Relaxed structures from a DFT study of C on Si's site next to interstitial H in Si (Fd-3m)

They can include metastable forms and reference structures, such as a clean host or a free molecule. Learned potentials proposed many of the starting structures, and made any amorphous part.

A periodic cell (CHSi255, charge +1), relaxed in DD-r2SCAN (8.5% exact exchange):
257
Lattice="-10.8755 10.8755 10.8755 10.8755 -10.8755 10.8755 10.8755 10.8755 -10.8755" pbc="T T T"
Si 10.875 10.872 -10.872
Si 9.513 9.514 -9.514
Si 8.155 10.873 -8.152
Si 14.948 6.8 -6.801
Si 6.796 9.515 -6.792
Si 12.225 9.514 -6.799
Si 9.512 12.236 -6.794
Si 6.792 14.953 -6.788
Si 8.152 8.153 -5.433
Si 13.587 8.156 -5.442
Si 5.448 10.877 -5.424
Si 10.872 10.875 -5.435
Si 6.791 6.79 -4.082
Si 12.225 6.801 -4.079
Si 4.079 9.518 -4.076
Si 9.514 9.517 -4.073
Si 6.814 12.234 -4.055
Si 4.076 14.959 -4.077
Si 8.151 5.436 -2.72
Si 13.578 5.421 -2.735
Si 5.437 8.155 -2.72
Si 10.87 8.16 -2.711
Si 2.72 10.879 -2.718
Si 8.186 10.877 -2.683
Si 5.44 13.598 -2.715
Si 4.076 1.358 -1.359
Si 14.948 1.355 -1.357
Si 20.388 1.355 -1.352
Si 1.362 4.081 -1.352
Si 6.791 4.074 -1.366
Si 12.225 4.077 -1.355
Si 17.679 4.061 -1.366
Si 4.078 6.792 -1.364
Si 9.509 6.799 -1.357
Si 14.989 6.758 -1.398
Si 1.362 9.521 -1.357
Si 6.797 9.516 -1.358
Si 4.078 12.24 -1.359
Si 13.561 8.102 -0.054
Si 5.437 0.001 0.001
Si 2.721 2.718 0.004
Si 8.152 2.723 -0.003
Si 13.587 2.714 0
Si 19.031 2.711 0.007
Si 0.007 5.438 0.007
Si 5.437 5.436 -0.002
Si 10.87 5.445 0.003
Si 16.317 5.411 -0.004
Si 2.719 8.154 -0.002
Si 8.152 8.158 0.002
Si 0.003 10.882 0
Si 5.436 10.877 0
Si 2.716 13.608 -0.011
Si 2.717 19.032 0.001
Si 4.078 -1.36 1.36
Si 9.513 -1.358 1.358
Si 14.954 -1.36 1.359
Si 1.36 1.358 1.36
Si 6.796 1.364 1.359
Si 12.225 1.357 1.357
Si 17.669 1.355 1.365
Si -1.353 4.071 1.357
Si 4.079 4.08 1.361
Si 9.514 4.083 1.361
Si 14.95 4.067 1.363
Si 1.362 6.799 1.365
Si 6.797 6.798 1.36
Si 12.231 6.798 1.38
Si -1.349 9.519 1.363
Si 4.077 9.515 1.359
Si 9.511 9.517 1.361
Si 1.361 12.244 1.357
Si 6.796 12.234 1.361
Si 4.076 14.956 1.358
Si 1.354 17.673 1.359
Si 10.875 -2.715 2.716
Si 16.312 -2.718 2.72
Si 2.719 -0.001 2.721
Si 8.155 0.004 2.717
Si 13.594 0.002 2.718
Si 0.003 2.715 2.725
Si 5.448 2.733 2.721
Si 10.872 2.721 2.718
Si 16.313 2.715 2.726
Si -2.704 5.421 2.735
Si 2.72 5.438 2.723
Si 13.594 5.43 2.719
Si 8.186 5.473 2.721
Si 0.003 8.156 2.726
Si 5.436 8.157 2.72
Si 10.947 8.258 2.721
Si -2.712 10.875 2.719
Si 2.716 10.874 2.718
Si 8.156 10.881 2.725
Si -0.003 13.597 2.718
Si 5.433 13.593 2.716
Si 2.714 16.314 2.717
Si -0.015 19.02 2.721
Si 9.513 -4.072 4.075
Si 14.951 -4.079 4.078
Si 6.794 -1.355 4.075
Si 12.236 -1.359 4.077
Si 4.08 1.369 4.076
Si 9.512 1.363 4.079
Si 14.955 1.357 4.088
Si 1.358 4.081 4.082
Si 6.814 4.101 4.078
Si 12.231 4.078 4.082
Si -1.359 6.801 4.087
Si 4.078 6.798 4.083
Si 14.932 6.798 4.082
Si 9.568 6.853 4.07
Si -4.08 9.537 4.082
Si 1.361 9.513 4.088
Si 6.796 9.517 4.078
Si -1.36 12.238 4.082
Si 4.077 12.233 4.077
Si 9.492 12.254 4.098
Si 1.355 14.957 4.079
Si 6.789 14.956 4.075
Si -1.384 17.654 4.078
Si 8.155 -2.712 5.43
Si 13.596 -2.715 5.437
Si 5.437 0.007 5.434
Si 10.878 0.006 5.434
Si -2.717 2.719 5.449
Si 2.719 2.721 5.44
Si 8.159 2.73 5.438
Si 13.594 2.721 5.441
Si -5.442 5.445 5.443
Si -0.001 5.435 5.449
Si 5.44 5.441 5.442
Si 10.881 5.456 5.431
Si -2.728 8.16 5.443
Si 8.165 8.164 5.433
Si -0.003 10.874 5.441
Si 5.433 10.872 5.437
Si -2.738 13.587 5.431
Si 2.712 13.591 5.434
Si -0.012 16.31 5.438
Si 5.43 16.314 5.43
Si 10.861 -5.418 5.451
Si 2.716 8.145 5.452
Si 8.135 13.607 5.451
Si 12.243 6.853 6.744
Si -4.135 12.226 6.744
Si 9.509 -6.792 6.803
Si 6.803 -4.085 6.781
Si 12.238 -4.072 6.8
Si 4.075 -1.357 6.786
Si 9.523 -1.363 6.79
Si 1.355 1.362 6.797
Si 6.792 1.368 6.796
Si 12.233 1.363 6.8
Si -1.356 4.074 6.811
Si 4.076 4.08 6.802
Si 9.519 4.092 6.793
Si -4.081 6.799 6.804
Si 1.359 6.779 6.821
Si 6.803 6.802 6.794
Si -6.8 9.517 6.801
Si -1.365 9.517 6.799
Si 4.076 9.514 6.8
Si 9.529 9.521 6.783
Si 1.355 12.236 6.8
Si 6.789 12.231 6.8
Si -1.374 14.949 6.793
Si 4.08 14.946 6.79
Si 13.592 -5.445 8.15
Si 5.441 -2.723 8.13
Si 2.719 -0.001 8.149
Si 8.172 0.015 8.141
Si 13.592 5.473 8.127
Si 10.88 8.164 8.147
Si -2.755 10.877 8.127
Si 8.163 10.877 8.149
Si -5.447 13.589 8.147
Si 10.861 -8.144 8.177
Si 8.152 -5.434 8.16
Si 10.882 -2.712 8.157
Si 0.006 2.712 8.175
Si 5.434 2.723 8.165
Si 10.874 2.73 8.154
Si -2.719 5.436 8.161
Si 2.716 5.407 8.192
Si 8.157 5.442 8.156
Si -5.441 8.159 8.161
Si -0.005 8.153 8.161
Si 5.439 8.156 8.155
Si 2.714 10.873 8.157
Si -0.012 13.594 8.154
Si 5.43 13.587 8.157
Si 9.532 -4.085 9.509
Si 6.835 -1.395 9.478
Si 1.355 -1.339 9.517
Si 4.057 1.363 9.517
Si 9.516 1.368 9.521
Si -4.072 4.074 9.521
Si 6.794 4.085 9.518
Si 12.235 4.101 9.498
Si -6.798 6.798 9.516
Si -1.357 6.79 9.521
Si 4.077 6.797 9.518
Si 9.519 6.802 9.509
Si -9.516 9.517 9.516
Si -4.081 9.516 9.516
Si 1.354 9.515 9.517
Si 6.801 9.515 9.512
Si -1.384 12.234 9.498
Si -1.307 1.351 9.572
Si 1.367 4.025 9.572
Si 5.491 0.032 10.821
Si 8.183 -2.723 10.871
Si -2.71 2.713 10.884
Si 8.148 2.723 10.879
Si -5.437 5.436 10.875
Si 0.004 5.428 10.884
Si 5.435 5.441 10.878
Si 10.87 5.441 10.872
Si -2.718 8.155 10.875
Si 2.717 8.157 10.876
Si 8.157 8.156 10.874
Si -0.015 10.877 10.864
Si 5.439 10.874 10.874
Si 0.072 0.002 10.977
Si 2.716 2.646 10.977
Si 4.39 -1.672 11.923
Si 6.835 -4.117 12.199
Si -1.346 4.064 12.24
Si 4.076 4.082 12.237
Si 9.51 4.08 12.236
Si -4.075 6.792 12.235
Si 1.36 6.797 12.237
Si 6.795 6.797 12.235
Si 6.796 1.363 12.256
Si 1.46 1.257 12.487
H 3.149 -0.431 13.164
Si 5.491 -2.773 13.627
Si 5.336 2.646 13.597
Si 0.002 2.715 13.631
Si -2.712 5.43 13.596
Si 2.712 5.437 13.601
Si 8.12 5.407 13.596
Si -5.437 8.154 13.593
C 2.505 0.212 13.807
Si 1.46 -1.108 14.852
Si 3.826 1.257 14.852
Si 6.741 4.025 14.945
Si 1.339 4.101 14.973
Si 2.716 -2.618 16.241
Si 5.336 0.002 16.241
Si 0.003 0.036 16.31
Si 2.682 2.715 16.31
Si 5.429 5.428 16.308
Si 1.339 1.378 17.696
Si 4.072 4.064 17.659
Si 2.712 0.006 19.032

A periodic cell (CHSi255, net moment 1 μB), relaxed in DD-r2SCAN (8.5% exact exchange):
257
Lattice="-10.8755 10.8755 10.8755 10.8755 -10.8755 10.8755 10.8755 10.8755 -10.8755" pbc="T T T"
Si 10.875 10.872 -10.871
Si 9.513 9.514 -9.513
Si 8.155 10.875 -8.152
Si 14.947 6.8 -6.798
Si 6.797 9.515 -6.792
Si 12.227 9.511 -6.796
Si 10.865 5.435 -5.437
Si 8.154 8.153 -5.433
Si 13.588 8.157 -5.436
Si 5.449 10.879 -5.424
Si 10.874 10.874 -5.432
Si 6.793 6.79 -4.082
Si 12.229 6.796 -4.076
Si 4.08 9.519 -4.075
Si 9.518 9.513 -4.071
Si 6.818 12.233 -4.054
Si 4.081 14.961 -4.081
Si 10.865 2.72 -2.721
Si 8.154 5.437 -2.719
Si 13.591 5.409 -2.748
Si 5.439 8.156 -2.72
Si 10.878 8.162 -2.706
Si 2.719 10.88 -2.718
Si 8.191 10.876 -2.682
Si 5.441 13.599 -2.717
Si 4.076 1.359 -1.36
Si 14.947 1.359 -1.356
Si 6.793 4.075 -1.366
Si 12.229 4.08 -1.36
Si 17.673 4.07 -1.36
Si 4.079 6.795 -1.361
Si 9.514 6.799 -1.357
Si 14.964 6.755 -1.401
Si 1.36 9.522 -1.356
Si 6.8 9.516 -1.357
Si 4.078 12.24 -1.359
Si 20.385 1.357 -1.35
Si 1.362 4.084 -1.35
Si 13.595 8.097 -0.059
Si 5.437 0.001 0
Si 16.314 0.001 -0.002
Si 2.721 2.718 0.004
Si 8.154 2.723 -0.003
Si 13.588 2.72 0.001
Si 19.03 2.714 0.007
Si 0.004 5.439 0.007
Si 5.439 5.437 -0.001
Si 16.317 5.426 -0.004
Si 10.878 5.45 0.006
Si 2.718 8.155 -0.002
Si 8.157 8.16 0.003
Si -0.002 10.881 0.001
Si 5.437 10.877 0
Si 2.715 13.608 -0.012
Si 9.513 -1.357 1.358
Si 1.367 1.351 1.362
Si 6.797 1.364 1.359
Si 12.227 1.36 1.355
Si 17.669 1.359 1.366
Si -1.341 4.059 1.36
Si 4.08 4.081 1.362
Si 9.518 4.085 1.357
Si 14.952 4.078 1.361
Si 1.36 6.8 1.366
Si 6.8 6.8 1.36
Si 12.24 6.816 1.368
Si -1.359 9.517 1.361
Si 4.078 9.513 1.357
Si 9.516 9.52 1.364
Si 1.358 12.243 1.355
Si 6.797 12.235 1.361
Si 4.075 14.956 1.358
Si 1.354 17.673 1.359
Si 5.439 -2.721 2.72
Si 10.875 -2.715 2.716
Si 16.313 -2.719 2.72
Si 2.723 -0.005 2.723
Si 8.155 0.004 2.718
Si 13.599 0.004 2.714
Si 0.012 2.706 2.724
Si 5.449 2.733 2.722
Si 10.874 2.724 2.718
Si 16.312 2.72 2.725
Si -2.69 5.409 2.722
Si 2.719 5.438 2.723
Si 13.596 5.445 2.717
Si 8.191 5.475 2.72
Si -0.002 8.157 2.725
Si 5.437 8.156 2.72
Si 10.956 8.265 2.724
Si 2.715 10.87 2.714
Si 8.157 10.882 2.726
Si -0.006 13.595 2.718
Si 5.433 13.594 2.716
Si 2.714 16.314 2.718
Si -0.014 19.02 2.722
Si 9.51 -4.069 4.076
Si 14.952 -4.079 4.079
Si 6.794 -1.354 4.078
Si 12.243 -1.357 4.07
Si -1.36 1.359 4.084
Si 4.082 1.367 4.079
Si 9.515 1.365 4.078
Si 14.958 1.36 4.086
Si -4.078 4.08 4.084
Si 1.359 4.078 4.084
Si 6.818 4.103 4.077
Si 12.237 4.085 4.076
Si -1.362 6.796 4.084
Si 4.078 6.797 4.083
Si 9.574 6.857 4.068
Si 1.358 9.512 4.086
Si 6.797 9.518 4.079
Si -1.367 12.232 4.076
Si 4.076 12.227 4.07
Si 9.487 12.258 4.102
Si 1.354 14.954 4.078
Si 6.787 14.959 4.076
Si -1.384 17.651 4.077
Si 8.154 -2.712 5.433
Si 13.597 -2.715 5.438
Si 5.437 0.006 5.44
Si 10.887 0.005 5.425
Si -2.717 2.72 5.448
Si 2.719 2.719 5.443
Si 8.158 2.729 5.439
Si 13.595 2.724 5.439
Si -0.001 5.435 5.448
Si 5.441 5.44 5.442
Si 10.883 5.457 5.43
Si -2.732 8.162 5.435
Si 8.166 8.163 5.433
Si -0.006 10.874 5.439
Si 5.433 10.872 5.438
Si -2.739 13.586 5.43
Si 2.713 13.582 5.425
Si 5.431 16.315 5.433
Si 10.859 -5.414 5.454
Si 2.715 8.144 5.452
Si 8.132 13.61 5.454
Si 12.245 6.857 6.739
Si -4.139 12.224 6.739
Si 9.507 -6.789 6.806
Si 6.798 -4.079 6.789
Si 12.237 -4.069 6.803
Si 4.077 -1.359 6.797
Si 9.535 -1.359 6.778
Si 1.361 1.357 6.804
Si 6.797 1.364 6.8
Si 12.235 1.365 6.798
Si -1.354 4.073 6.812
Si 4.081 4.076 6.805
Si 9.521 4.092 6.792
Si -4.081 6.799 6.799
Si 1.361 6.776 6.822
Si 6.804 6.801 6.794
Si -1.367 9.513 6.795
Si 4.075 9.514 6.8
Si 9.523 9.522 6.79
Si 1.354 12.235 6.798
Si 6.787 12.232 6.803
Si -1.374 14.948 6.792
Si 4.078 14.934 6.778
Si 5.441 -2.723 8.145
Si 8.185 0.003 8.128
Si 13.593 5.475 8.122
Si 10.88 8.163 8.147
Si -2.756 10.876 8.122
Si -5.445 13.589 8.147
Si 10.859 -8.141 8.181
Si 8.151 -5.432 8.162
Si 13.593 -5.441 8.154
Si 10.88 -2.712 8.159
Si 2.721 -0.002 8.164
Si 0.008 2.71 8.176
Si 5.432 2.716 8.169
Si 10.874 2.729 8.155
Si -2.719 5.437 8.159
Si 2.717 5.403 8.194
Si 8.156 5.44 8.157
Si -5.441 8.16 8.156
Si -0.005 8.153 8.159
Si 5.438 8.155 8.156
Si 2.714 10.875 8.157
Si 8.159 10.876 8.153
Si 5.431 13.589 8.159
Si 9.524 -4.079 9.515
Si 1.365 -1.351 9.535
Si 6.839 -1.37 9.474
Si 4.07 1.353 9.535
Si 9.513 1.364 9.515
Si -4.072 4.075 9.52
Si 6.795 4.08 9.518
Si 12.236 4.103 9.495
Si -6.798 6.8 9.513
Si -1.356 6.79 9.52
Si 4.078 6.794 9.519
Si 9.519 6.801 9.509
Si -9.517 9.518 9.516
Si -4.081 9.516 9.513
Si 1.354 9.515 9.516
Si 6.799 9.515 9.514
Si -1.384 12.233 9.495
Si -1.302 1.348 9.577
Si 1.37 4.02 9.576
Si 5.497 -0.001 10.816
Si 8.167 -2.723 10.872
Si -2.709 2.714 10.882
Si 8.144 2.716 10.881
Si -5.437 5.437 10.874
Si 0.005 5.428 10.882
Si 5.434 5.437 10.879
Si 10.871 5.44 10.872
Si -8.159 8.157 10.876
Si -2.718 8.156 10.874
Si 2.717 8.157 10.876
Si 8.157 8.155 10.875
Si -0.014 10.879 10.864
Si 0.081 0.005 10.984
Si 2.714 2.638 10.984
Si 4.329 -1.611 11.984
Si 6.839 -4.121 12.225
Si 6.778 1.353 12.243
Si -1.353 4.071 12.241
Si 4.074 4.078 12.239
Si 9.508 4.076 12.232
Si -4.077 6.795 12.234
Si 1.359 6.797 12.237
Si 6.794 6.794 12.235
Si -6.795 9.513 12.235
Si 4.08 9.516 12.232
Si 1.448 1.271 12.508
H 3.109 -0.39 13.204
Si 5.497 -2.778 13.593
Si 8.149 -0.002 13.592
Si 5.329 2.638 13.599
Si -0.01 2.728 13.634
Si -2.716 5.434 13.595
Si 2.711 5.437 13.602
Si 8.119 5.403 13.596
C 2.463 0.255 13.85
Si 4.07 -4.06 14.948
Si 6.778 -1.351 14.948
Si 1.448 -1.087 14.865
Si 3.805 1.271 14.865
Si 6.736 4.02 14.943
Si 1.335 4.106 14.978
Si 2.714 -2.611 16.232
Si 5.329 0.005 16.232
Si 5.432 -5.425 16.31
Si -0.009 0.039 16.322
Si 2.679 2.728 16.322
Si 5.431 5.428 16.308
Si 4.074 -1.355 17.673
Si 1.335 1.383 17.701
Si 4.072 4.071 17.666
Si 2.711 0.007 19.031

A periodic cell (CHSi255, charge -1), relaxed in DD-r2SCAN (8.5% exact exchange):
257
Lattice="-10.8755 10.8755 10.8755 10.8755 -10.8755 10.8755 10.8755 10.8755 -10.8755" pbc="T T T"
Si 10.875 10.872 -10.871
Si 9.512 9.513 -9.512
Si 8.155 10.876 -8.151
Si 14.945 6.802 -6.795
Si 6.797 9.514 -6.791
Si 12.227 9.51 -6.794
Si 10.866 5.435 -5.435
Si 16.305 5.441 -5.44
Si 8.156 8.153 -5.431
Si 13.589 8.158 -5.431
Si 5.45 10.879 -5.423
Si 6.793 6.789 -4.082
Si 12.231 6.793 -4.074
Si 4.08 9.519 -4.075
Si 9.523 9.51 -4.067
Si 6.821 12.233 -4.053
Si 4.084 14.965 -4.086
Si 13.597 5.403 -2.753
Si 10.866 2.721 -2.721
Si 16.305 2.716 -2.715
Si 2.717 5.44 -2.716
Si 8.157 5.439 -2.718
Si 5.44 8.156 -2.719
Si 10.888 8.165 -2.7
Si 2.718 10.881 -2.718
Si 8.195 10.877 -2.679
Si 5.44 13.6 -2.719
Si 4.075 1.36 -1.361
Si 14.945 1.361 -1.355
Si 6.793 4.074 -1.367
Si 12.231 4.083 -1.363
Si 17.669 4.074 -1.356
Si 4.079 6.799 -1.358
Si 9.519 6.8 -1.357
Si 14.953 6.756 -1.4
Si 1.357 9.524 -1.355
Si 6.803 9.516 -1.356
Si 4.079 12.241 -1.36
Si 20.382 1.358 -1.346
Si 1.36 4.087 -1.346
Si 5.437 0.002 -0.001
Si 16.313 0.002 0
Si 2.722 2.719 0.004
Si 8.156 2.725 -0.003
Si 13.589 2.725 0.002
Si 19.028 2.716 0.008
Si 0.002 5.441 0.008
Si 5.44 5.437 0
Si 10.888 5.456 0.008
Si 2.716 8.156 0
Si 8.162 8.161 0.005
Si 5.438 10.877 0
Si 2.714 13.609 -0.013
Si 2.716 19.032 -0.001
Si 9.512 -1.356 1.357
Si 1.371 1.347 1.363
Si 6.798 1.365 1.358
Si 12.227 1.362 1.354
Si 17.667 1.361 1.367
Si -1.334 4.053 1.363
Si 4.08 4.082 1.363
Si 9.523 4.089 1.353
Si 14.952 4.086 1.361
Si 1.357 6.802 1.367
Si 6.803 6.8 1.36
Si 12.253 6.835 1.355
Si 4.078 9.513 1.357
Si 9.521 9.523 1.366
Si 1.356 12.242 1.354
Si 6.799 12.236 1.362
Si 4.074 14.957 1.357
Si 1.353 17.672 1.358
Si 5.437 -2.719 2.721
Si 10.875 -2.715 2.716
Si 16.313 -2.72 2.721
Si 2.726 -0.008 2.724
Si 8.155 0.005 2.719
Si 13.601 0.005 2.712
Si 0.017 2.701 2.724
Si 5.45 2.733 2.723
Si 10.877 2.727 2.718
Si 16.311 2.725 2.724
Si -2.685 5.403 2.715
Si 2.718 5.438 2.724
Si 8.195 5.477 2.72
Si 13.597 5.459 2.716
Si -0.007 8.158 2.724
Si 5.438 8.156 2.721
Si 10.968 8.273 2.725
Si 2.713 10.868 2.712
Si 8.159 10.884 2.728
Si -0.009 13.593 2.718
Si 5.433 13.594 2.716
Si 2.713 16.314 2.719
Si -0.015 19.019 2.723
Si 9.507 -4.066 4.077
Si 14.951 -4.08 4.079
Si 6.792 -1.352 4.08
Si 12.246 -1.356 4.067
Si -1.358 1.358 4.086
Si 4.084 1.366 4.081
Si 9.518 1.367 4.077
Si 14.959 1.362 4.086
Si -4.075 4.083 4.082
Si 1.36 4.076 4.086
Si 6.821 4.104 4.076
Si 12.242 4.092 4.071
Si -1.364 6.793 4.082
Si 4.079 6.796 4.085
Si 9.581 6.864 4.064
Si 1.356 9.51 4.086
Si 6.798 9.518 4.079
Si -1.373 12.228 4.071
Si 4.075 12.223 4.067
Si 9.483 12.264 4.108
Si 1.352 14.951 4.077
Si 6.784 14.963 4.077
Si -1.386 17.648 4.076
Si 8.153 -2.711 5.435
Si 13.597 -2.715 5.438
Si 0.001 -0.002 5.447
Si 5.435 0.005 5.445
Si 10.893 0.004 5.42
Si -2.717 2.721 5.447
Si 2.72 2.717 5.447
Si 8.159 2.728 5.44
Si 13.595 2.727 5.436
Si -0.003 5.435 5.447
Si 5.44 5.437 5.444
Si 10.885 5.459 5.428
Si -2.738 8.165 5.425
Si 8.168 8.163 5.433
Si -0.009 10.874 5.436
Si 5.433 10.872 5.438
Si -2.741 13.584 5.428
Si 2.714 13.577 5.42
Si 10.857 -5.409 5.456
Si 2.714 8.143 5.452
Si 8.127 13.613 5.456
Si 12.249 6.864 6.731
Si -4.146 12.22 6.731
Si 9.504 -6.786 6.809
Si 14.944 -6.796 6.798
Si 6.793 -4.075 6.793
Si 12.236 -4.066 6.806
Si 4.077 -1.358 6.805
Si 9.541 -1.356 6.772
Si 1.366 1.352 6.811
Si 6.801 1.363 6.802
Si 12.236 1.367 6.795
Si -1.353 4.071 6.813
Si 4.084 4.07 6.809
Si 9.523 4.094 6.79
Si -4.081 6.8 6.794
Si 1.361 6.772 6.823
Si 6.805 6.801 6.793
Si -1.371 9.51 6.79
Si 4.074 9.513 6.801
Si 9.515 9.525 6.798
Si 1.352 12.234 6.795
Si 6.784 12.233 6.806
Si -1.376 14.946 6.79
Si 4.074 14.928 6.772
Si 8.191 -0.004 8.122
Si 13.593 5.477 8.117
Si 10.88 8.163 8.145
Si -2.759 10.877 8.118
Si -5.445 13.589 8.145
Si 10.857 -8.138 8.186
Si 8.148 -5.43 8.165
Si 5.441 -2.723 8.155
Si 10.878 -2.711 8.16
Si 2.722 -0.004 8.179
Si 0.01 2.709 8.179
Si 5.429 2.706 8.176
Si 10.873 2.728 8.154
Si -2.72 5.439 8.156
Si 2.717 5.398 8.196
Si 8.155 5.437 8.158
Si -5.443 8.161 8.15
Si -0.007 8.153 8.157
Si 5.438 8.153 8.157
Si 2.713 10.876 8.158
Si 8.153 10.877 8.16
Si 9.52 -4.075 9.52
Si 6.838 -1.359 9.475
Si 9.511 1.363 9.512
Si -4.071 4.074 9.52
Si 6.794 4.075 9.519
Si 12.236 4.104 9.492
Si -6.798 6.8 9.51
Si -1.356 6.789 9.52
Si 4.078 6.791 9.52
Si 9.519 6.801 9.508
Si -4.082 9.516 9.51
Si 1.353 9.514 9.515
Si 6.795 9.515 9.518
Si -1.386 12.233 9.492
Si 1.378 -1.365 9.554
Si -1.294 1.344 9.583
Si 4.083 1.34 9.554
Si 1.374 4.012 9.583
Si 2.768 -2.764 10.831
Si 5.482 -0.05 10.831
Si 5.441 -5.439 10.872
Si 8.157 -2.723 10.872
Si 10.868 0.005 10.878
Si -2.707 2.714 10.882
Si 8.137 2.706 10.884
Si -5.438 5.438 10.872
Si 0.005 5.425 10.882
Si 5.432 5.431 10.88
Si 10.869 5.437 10.872
Si -2.719 8.156 10.872
Si 2.716 8.155 10.876
Si 8.156 8.153 10.875
Si -0.015 10.879 10.863
Si 0.093 0.006 10.992
Si 2.713 2.625 10.992
Si 4.24 -1.522 12.072
Si 6.838 -4.119 12.236
Si 9.508 -1.358 12.236
Si 6.759 1.34 12.23
Si -1.361 4.079 12.244
Si 4.071 4.073 12.242
Si 9.504 4.07 12.229
Si -4.081 6.799 12.234
Si 1.358 6.795 12.238
Si 6.793 6.791 12.235
Si -6.795 9.513 12.235
Si 4.081 9.516 12.232
Si 1.433 1.285 12.53
H 3.066 -0.348 13.247
Si 5.482 -2.764 13.545
Si 8.134 -0.004 13.591
Si 5.32 2.625 13.6
Si -0.021 2.74 13.637
Si -2.722 5.44 13.596
Si 2.709 5.435 13.603
Si 8.117 5.398 13.596
C 2.41 0.308 13.902
Si 4.083 -4.041 14.935
Si 6.759 -1.365 14.935
Si 1.433 -1.064 14.88
Si 3.782 1.285 14.88
Si 6.73 4.012 14.939
Si 1.33 4.111 14.983
Si 2.713 -2.602 16.22
Si 5.32 0.006 16.22
Si 5.429 -5.419 16.3
Si -0.021 0.043 16.334
Si 2.675 2.74 16.334
Si 5.431 5.425 16.308
Si 4.071 -1.353 17.668
Si 1.33 1.388 17.705
Si 2.709 0.009 19.03
Si 1.358 -1.357 20.39
